Relaxed structures from a DFT study of Zr(NEtMe)4 adsorbed on amorphous SiO2 with 4.1 OH per nm²

They can include metastable forms and reference structures, such as a clean host or a free molecule. Learned potentials proposed many of the starting structures, and made any amorphous part.

A slab (C12H44N4O60Si29Zr), relaxed in r2SCAN+rVV10 with the first 34 atoms held:
150
Lattice="12.0481 0 0 -0.1842 12.0409 0 0 0 35" pbc="T T F"
H 6.495 8.504 5
H 1.397 2.37 5.221
H 5.891 4.253 5.189
H 11.44 11.547 5.236
O 0.269 11.591 5.618
O 0.771 2.226 5.933
O 8.161 3.645 6.092
H 10.633 4.226 6.212
Si 6.606 3.958 6.436
Si 6.571 8.685 6.449
Si 0.771 0.764 6.654
O 7.192 10.182 6.744
H 2.94 4.14 6.884
Si 9.444 3.98 7.027
O 5.941 2.668 7.147
O 7.549 7.546 7.092
O 5.076 8.57 7.086
O 2.237 0.405 7.21
O 6.488 5.182 7.481
O 9.145 0.083 7.704
O 11.695 0.874 7.784
O 9.067 5.368 7.81
O 3.884 10.753 7.875
O 9.703 2.679 7.951
Si 7.654 6.183 7.968
Si 7.948 10.878 8
Si 3.326 0.06 8.346
Si 10.2 1.178 8.301
Si 4.285 9.267 8.312
O 8.806 9.659 8.647
O 2.967 8.441 8.835
O 6.863 11.426 9.101
O 5.329 9.28 9.562
O 2.308 11.819 9.685
Si 3.008 4.286 8.327
O 2.989 5.881 8.469
O 4.472 1.163 8.659
Si 5.363 2.514 8.666
O 4.379 3.744 8.99
O 1.794 3.558 9.12
O 7.321 6.418 9.536
Si 2.836 7.022 9.569
O 6.532 2.615 9.8
O 10.348 1.096 9.904
Si 9.195 9.472 10.217
O 1.382 6.817 10.264
O 10.675 10.004 10.515
Si 1.294 3.307 10.643
O 11.726 3.275 10.556
O 4.125 7.023 10.572
O 8.999 7.959 10.714
Si 7.104 11.488 10.704
O 9.038 3.176 10.78
Si 10.449 2.359 10.926
Si 4.959 8.391 10.905
Si 7.605 2.432 11.005
Si 7.659 7.076 10.967
Si 2.007 0.28 11.142
O 7.958 0.857 11.056
O 8.167 10.352 11.103
O 1.948 1.915 11.204
O 0.335 11.779 11.392
O 6.401 7.98 11.495
O 1.72 4.594 11.572
Si 1.175 6.129 11.725
O 5.857 11.315 11.722
O 3.966 9.252 11.841
Si 11.399 10.592 11.837
O 7.957 6.039 12.164
O 2.772 11.626 12.269
O 10.716 1.834 12.418
O 11.737 6.106 12.372
O 0.183 9.328 12.414
O 7.096 2.768 12.504
O 1.964 7.194 12.684
Si 3.37 10.27 12.947
O 10.324 11.258 12.875
Si 1.159 8.451 13.368
Si 5.956 11.268 13.37
Si 10.298 0.724 13.522
H 2.709 3.163 13.459
H 8.021 10.398 13.47
Si 8.296 6.409 13.723
H 0.973 3.154 13.796
O 9.753 7.137 13.755
O 6.218 0.721 13.944
O 8.748 1.047 13.879
Si 7.341 1.882 13.868
Si 11.243 6.533 13.889
O 2.281 9.496 13.876
O 7.146 10.269 13.857
O 4.578 10.659 13.934
H 7.05 8.251 14.148
C 1.965 3.146 14.253
O 7.166 7.325 14.404
O 0.19 7.719 14.448
O 8.43 5.034 14.591
H 2.045 5.272 14.591
O 11.242 0.792 14.812
H 2.08 2.2 14.788
H 9.353 4.866 14.864
O 11.179 5.264 14.876
H 7.486 3.724 15.045
O 7.136 2.814 15.155
C 2.151 4.34 15.17
H 3.039 0.004 15.326
H 11.96 4.836 15.42
H 3.178 4.364 15.564
H 11.035 1.315 15.651
H 1.245 11.634 15.893
H 4.145 1.934 16.089
C 2.243 11.921 16.232
N 1.174 4.353 16.271
H 9.072 2.764 16.492
H 1.225 6.466 16.467
H 2.884 9.884 16.528
H 10.35 3.96 16.758
N 2.336 1.167 16.904
C 3.618 1.841 17.049
C 9.908 3.039 17.145
C 1.349 5.565 17.08
C 2.842 10.817 17.092
H 11.53 11.368 17.102
N 10.904 1.974 17.22
H 9.489 0.421 17.335
Zr 0.893 2.507 17.354
H 3.478 2.862 17.442
H 3.86 11.061 17.4
H 2.344 5.609 17.542
H 4.286 1.336 17.757
C 10.351 0.805 17.901
H 0.605 5.606 17.879
H 2.239 10.659 17.989
H 9.482 3.259 18.134
C 11.196 11.743 18.07
H 0.207 0.05 18.633
H 10.772 10.905 18.625
H 9.963 1.107 18.886
N 1.187 2.99 19.314
H 11.382 3.986 19.289
H 2.847 1.806 19.709
H 3.662 4.173 19.706
C 0.164 3.779 19.974
C 2.268 2.592 20.202
H 0.537 4.75 20.324
C 3.201 3.734 20.594
H 11.792 3.249 20.84
H 1.843 2.14 21.112
H 2.671 4.526 21.125
H 3.996 3.371 21.248

A slab (C12H44N4O60Si29Zr), relaxed in r2SCAN+rVV10 with the first 34 atoms held:
150
Lattice="12.0481 0 0 -0.1842 12.0409 0 0 0 35" pbc="T T F"
H 6.495 8.504 5
H 1.397 2.37 5.221
H 5.891 4.253 5.189
H 11.44 11.547 5.236
O 0.269 11.591 5.618
O 0.771 2.226 5.933
O 8.161 3.645 6.092
H 10.633 4.226 6.212
Si 6.606 3.958 6.436
Si 6.571 8.685 6.449
Si 0.771 0.764 6.654
O 7.192 10.182 6.744
H 2.94 4.14 6.884
Si 9.444 3.98 7.027
O 5.941 2.668 7.147
O 7.549 7.546 7.092
O 5.076 8.57 7.086
O 2.237 0.405 7.21
O 6.488 5.182 7.481
O 9.145 0.083 7.704
O 11.695 0.874 7.784
O 9.067 5.368 7.81
O 3.884 10.753 7.875
O 9.703 2.679 7.951
Si 7.654 6.183 7.968
Si 7.948 10.878 8
Si 3.326 0.06 8.346
Si 10.2 1.178 8.301
Si 4.285 9.267 8.312
O 8.806 9.659 8.647
O 2.967 8.441 8.835
O 6.863 11.426 9.101
O 5.329 9.28 9.562
O 2.308 11.819 9.685
Si 3.023 4.298 8.325
O 3.048 5.894 8.447
O 4.47 1.161 8.656
Si 5.362 2.509 8.66
O 4.382 3.738 8.994
O 1.804 3.607 9.141
O 7.315 6.454 9.521
Si 2.859 7.016 9.56
O 6.539 2.607 9.773
O 10.349 1.101 9.903
O 1.401 6.763 10.23
Si 9.181 9.487 10.225
O 11.724 3.292 10.531
O 10.65 10.039 10.533
Si 1.29 3.316 10.65
O 4.127 7.033 10.585
O 9.031 3.184 10.738
O 9.007 7.971 10.736
Si 7.089 11.503 10.708
Si 10.444 2.378 10.909
Si 4.977 8.394 10.919
Si 7.603 2.444 10.983
Si 7.679 7.07 10.962
Si 1.993 0.282 11.136
O 7.956 0.869 11.063
O 8.136 10.349 11.105
O 1.944 1.922 11.205
O 0.314 11.806 11.384
O 6.405 7.93 11.526
O 1.702 4.575 11.631
Si 1.167 6.129 11.707
O 5.835 11.348 11.716
O 4.008 9.255 11.878
Si 11.367 10.638 11.854
O 8.014 5.933 12.043
O 11.722 6.121 12.331
O 2.748 11.617 12.258
O 10.726 1.868 12.4
O 0.148 9.376 12.441
O 7.053 2.828 12.454
O 1.934 7.225 12.652
O 10.295 11.313 12.887
Si 3.372 10.284 12.959
Si 1.127 8.474 13.363
H 7.981 10.398 13.437
Si 5.944 11.339 13.373
Si 10.275 0.787 13.521
H 3.396 4.494 13.544
Si 8.621 5.653 13.513
O 9.263 4.167 13.612
H 2.896 2.131 13.706
Si 7.325 1.977 13.84
O 6.205 0.81 13.9
O 8.734 1.15 13.877
Si 11.357 6.4 13.928
O 9.764 6.74 13.908
O 2.277 9.492 13.87
O 7.131 10.374 13.887
O 4.554 10.744 13.943
H 10.154 4.133 14
H 1.252 3.724 14.14
O 0.162 7.715 14.431
C 2.985 4.64 14.548
H 6.712 6.333 14.509
H 2.547 5.639 14.603
O 7.4 5.67 14.604
C 2.498 2.246 14.722
O 11.237 0.859 14.796
H 1.645 1.569 14.815
O 11.68 5.095 14.794
N 1.961 3.628 14.865
H 7.164 3.866 15.03
O 7.044 2.908 15.12
H 3.802 4.581 15.261
H 11.235 1.606 15.468
H 3.83 0.837 15.613
H 4.498 2.451 15.562
C 3.576 1.892 15.725
H 9.504 3.674 16.158
H 10.561 8.125 16.295
H 9.178 1.99 16.52
H 9.703 5.699 16.454
H 8.835 7.91 16.595
H 0.891 0.411 16.708
H 3.237 2.059 16.746
Zr 0.323 4.333 16.653
N 11.177 2.592 16.891
C 9.737 2.87 16.857
C 9.83 7.759 17.017
H 3.816 4.344 17.106
C 10.039 6.275 17.319
H 10.667 0.688 17.581
N 11.409 5.88 17.646
C 0.747 0.862 17.691
C 11.41 1.465 17.807
H 1.523 1.613 17.84
H 9.348 3.156 17.843
N 1.917 4.22 17.947
H 9.905 8.37 17.917
H 3.307 6.627 17.969
C 3.342 4.464 18.078
H 9.37 5.992 18.149
H 0.881 0.083 18.443
H -0.031 7.757 18.426
C 3.687 5.845 18.63
H 3.786 3.69 18.723
H 4.77 5.962 18.713
C 11.941 6.703 18.718
H 11.212 1.776 18.845
H 0.892 6.375 18.991
H 0.229 3.765 19.148
C 1.321 3.859 19.23
H 1.705 2.897 19.596
H 3.261 6.004 19.622
H 11.301 6.66 19.614
H 1.498 4.612 20.006

A slab (C12H44N4O60Si29Zr), relaxed in r2SCAN+rVV10 with the first 34 atoms held:
150
Lattice="12.0481 0 0 -0.1842 12.0409 0 0 0 35" pbc="T T F"
H 6.495 8.504 5
H 1.397 2.37 5.221
H 5.891 4.253 5.189
H 11.44 11.547 5.236
O 0.269 11.591 5.618
O 0.771 2.226 5.933
O 8.161 3.645 6.092
H 10.633 4.226 6.212
Si 6.606 3.958 6.436
Si 6.571 8.685 6.449
Si 0.771 0.764 6.654
O 7.192 10.182 6.744
H 2.94 4.14 6.884
Si 9.444 3.98 7.027
O 5.941 2.668 7.147
O 7.549 7.546 7.092
O 5.076 8.57 7.086
O 2.237 0.405 7.21
O 6.488 5.182 7.481
O 9.145 0.083 7.704
O 11.695 0.874 7.784
O 9.067 5.368 7.81
O 3.884 10.753 7.875
O 9.703 2.679 7.951
Si 7.654 6.183 7.968
Si 7.948 10.878 8
Si 3.326 0.06 8.346
Si 10.2 1.178 8.301
Si 4.285 9.267 8.312
O 8.806 9.659 8.647
O 2.967 8.441 8.835
O 6.863 11.426 9.101
O 5.329 9.28 9.562
O 2.308 11.819 9.685
Si 3.018 4.294 8.324
O 3.021 5.89 8.448
O 4.471 1.163 8.66
Si 5.364 2.514 8.667
O 4.384 3.746 8.99
O 1.803 3.583 9.129
O 7.323 6.421 9.536
Si 2.845 7.016 9.56
O 6.529 2.616 9.803
O 10.338 1.093 9.905
O 1.385 6.78 10.233
Si 9.192 9.477 10.22
O 11.72 3.283 10.517
O 10.668 10.016 10.533
Si 1.288 3.314 10.642
O 4.123 7.024 10.572
O 8.995 7.965 10.722
Si 7.097 11.489 10.704
O 9.034 3.179 10.764
Si 10.448 2.372 10.905
Si 4.953 8.395 10.908
Si 7.6 2.443 11.01
Si 7.653 7.079 10.97
Si 2.006 0.281 11.139
O 7.932 0.863 11.082
O 8.175 10.367 11.104
O 1.926 1.914 11.194
O 0.335 11.779 11.403
O 6.396 7.984 11.495
O 1.691 4.584 11.599
Si 1.169 6.131 11.71
O 5.845 11.278 11.703
O 3.955 9.251 11.842
Si 11.386 10.608 11.855
O 7.949 6.037 12.163
O 2.77 11.631 12.268
O 10.731 1.862 12.4
O 11.723 6.113 12.351
O 7.119 2.811 12.512
O 0.14 9.343 12.46
O 1.941 7.232 12.638
H 4.137 3.061 12.695
O 10.334 11.3 12.908
Si 3.366 10.274 12.95
H 4.521 5.415 13.24
Si 1.15 8.46 13.377
Si 5.959 11.248 13.351
Si 10.305 0.779 13.521
H 8.035 10.408 13.497
H 2.608 2.962 13.585
C 3.704 2.91 13.7
Si 8.267 6.406 13.727
O 9.74 7.104 13.778
O 7.149 10.254 13.847
O 6.255 0.712 13.869
O 8.775 1.12 13.906
Si 7.34 1.894 13.855
H 2.893 5.316 13.883
Si 11.237 6.539 13.863
O 2.269 9.508 13.876
O 4.58 10.662 13.928
H 3.963 1.894 14.011
H 7.082 8.302 14.146
C 3.955 5.226 14.171
O 7.17 7.367 14.384
O 0.196 7.691 14.447
N 4.197 3.886 14.646
O 8.346 5.022 14.593
O 11.156 5.245 14.847
H 4.169 7.289 14.769
H 0.027 0.678 14.943
O 11.164 0.972 14.872
H 2.621 0.459 14.97
H 9.23 4.855 14.96
H 7.383 3.716 15.089
O 7.049 2.792 15.168
H 11.943 4.801 15.18
C 4.269 6.291 15.201
H 5.292 6.198 15.569
H 1.963 4.457 15.83
C 2.436 0.43 16.047
H 3.589 6.22 16.052
H 1.479 11.722 16.248
H 2.071 1.411 16.359
H 3.873 11.124 16.423
Zr 4.787 3.102 16.474
H 6.145 11.617 16.554
N 4.781 1.025 16.701
C 3.704 0.054 16.803
H 0.914 3.441 16.843
C 1.76 4.161 16.868
C 6.016 0.431 17.177
H 6.838 1.154 17.166
H 0.469 5.887 17.197
H 7.83 3.078 17.433
N 2.95 3.51 17.367
N 6.073 4.211 17.691
C 1.314 5.384 17.674
H 8.105 4.782 17.816
H 2.129 6.105 17.765
H 3.262 11.923 17.863
C 7.454 3.916 18.022
H 4.6 5.64 18.017
H 6.24 6.277 18.056
H 5.928 0.057 18.209
C 5.613 5.421 18.361
H 1.897 2.283 18.74
C 2.769 2.957 18.697
H 0.999 5.104 18.68
H 3.647 2.37 18.984
H 7.595 3.654 19.079
H 2.63 3.724 19.471
C 5.595 5.338 19.887
H 5.013 4.474 20.214
H 6.598 5.25 20.305
H 5.142 6.238 20.308

A slab (C12H44N4O60Si29Zr), relaxed in r2SCAN+rVV10 with the first 34 atoms held:
150
Lattice="12.0481 0 0 -0.1842 12.0409 0 0 0 35" pbc="T T F"
H 6.495 8.504 5
H 1.397 2.37 5.221
H 5.891 4.253 5.189
H 11.44 11.547 5.236
O 0.269 11.591 5.618
O 0.771 2.226 5.933
O 8.161 3.645 6.092
H 10.633 4.226 6.212
Si 6.606 3.958 6.436
Si 6.571 8.685 6.449
Si 0.771 0.764 6.654
O 7.192 10.182 6.744
H 2.94 4.14 6.884
Si 9.444 3.98 7.027
O 5.941 2.668 7.147
O 7.549 7.546 7.092
O 5.076 8.57 7.086
O 2.237 0.405 7.21
O 6.488 5.182 7.481
O 9.145 0.083 7.704
O 11.695 0.874 7.784
O 9.067 5.368 7.81
O 3.884 10.753 7.875
O 9.703 2.679 7.951
Si 7.654 6.183 7.968
Si 7.948 10.878 8
Si 3.326 0.06 8.346
Si 10.2 1.178 8.301
Si 4.285 9.267 8.312
O 8.806 9.659 8.647
O 2.967 8.441 8.835
O 6.863 11.426 9.101
O 5.329 9.28 9.562
O 2.308 11.819 9.685
Si 3.019 4.295 8.327
O 3.016 5.89 8.462
O 4.471 1.162 8.66
Si 5.365 2.513 8.665
O 4.386 3.745 8.99
O 1.806 3.58 9.132
O 7.311 6.417 9.533
Si 2.844 7.02 9.572
O 6.536 2.609 9.795
O 10.352 1.1 9.902
Si 9.181 9.466 10.221
O 1.398 6.795 10.267
O 11.727 3.288 10.53
O 10.656 10.004 10.525
Si 1.294 3.317 10.647
O 4.129 7.03 10.579
O 8.99 7.952 10.708
Si 7.1 11.498 10.704
O 9.04 3.183 10.774
Si 10.455 2.374 10.907
Si 4.965 8.394 10.909
O 7.979 0.858 11.039
Si 7.612 2.432 10.996
Si 7.655 7.062 10.97
Si 1.991 0.281 11.133
O 8.147 10.345 11.112
O 1.936 1.914 11.2
O 0.318 11.782 11.371
O 6.406 7.983 11.501
O 1.702 4.581 11.61
Si 1.158 6.124 11.734
O 5.848 11.366 11.725
Si 11.405 10.581 11.833
O 3.988 9.264 11.857
O 7.94 6.018 12.156
O 11.712 6.155 12.336
O 2.736 11.618 12.272
O 10.74 1.843 12.396
O 0.204 9.331 12.402
O 7.097 2.756 12.494
O 1.965 7.175 12.699
Si 3.352 10.269 12.948
O 10.356 11.252 12.902
H 7.919 10.288 13.31
Si 1.141 8.421 13.374
Si 5.932 11.306 13.373
Si 10.318 0.737 13.489
H 0.985 2.979 13.649
H 2.75 2.944 13.721
Si 8.309 6.388 13.718
O 9.72 7.21 13.693
O 8.764 1.027 13.844
O 7.11 10.281 13.84
Si 7.371 1.896 13.866
Si 11.187 6.502 13.886
O 2.273 9.476 13.876
O 4.541 10.718 13.939
O 6.235 0.745 13.984
H 6.943 8.143 14.071
C 1.839 2.736 14.282
O 7.136 7.26 14.41
O 0.15 7.718 14.444
H 1.815 1.664 14.486
O 8.544 5.04 14.588
O 11.231 0.898 14.799
H 9.553 4.963 14.778
O 11.081 5.232 14.806
H 7.665 3.745 15.011
O 7.259 2.849 15.142
H 1.976 4.62 15.308
H 1.622 11.514 15.402
C 1.802 3.562 15.547
H 11.874 3.94 15.581
H 9.234 11.315 15.699
H 9.604 8.826 15.762
H 3.302 0.25 15.897
H 9.445 2.091 16.241
H 2.583 3.25 16.246
N 0.489 3.455 16.234
H 7.974 9.293 16.209
H 3.31 9.892 16.241
H 11.41 10.447 16.275
C 2.235 11.755 16.28
C 9.016 9.347 16.523
C 9.441 10.799 16.637
Zr 11.834 1.244 16.657
C 2.689 10.456 16.936
N 10.882 10.996 16.955
H 0.726 5.362 17.118
N 1.654 0.604 17.15
H 1.84 9.827 17.212
C 9.324 2.268 17.318
H 9.117 3.341 17.431
C 0.484 4.338 17.417
H 8.881 11.32 17.418
H 9.11 8.807 17.465
H 8.422 1.718 17.612
H 3.28 10.649 17.833
H 3.389 1.531 17.909
H 11.545 4.329 17.876
N 10.503 1.855 18.072
H 1.224 3.999 18.145
C 2.43 1.124 18.258
C 11.205 10.481 18.298
H 11.053 9.402 18.378
H 0.193 10.715 18.535
H 1.893 1.932 18.76
H 2.65 0.364 19.019
H 10.557 10.982 19.018
C 10.316 2.046 19.491
H 9.963 3.072 19.682
H 9.505 1.387 19.844
H 11.995 0.807 20.084
H 0.285 2.544 20.085
C 11.573 1.792 20.3
H 11.357 1.836 21.369
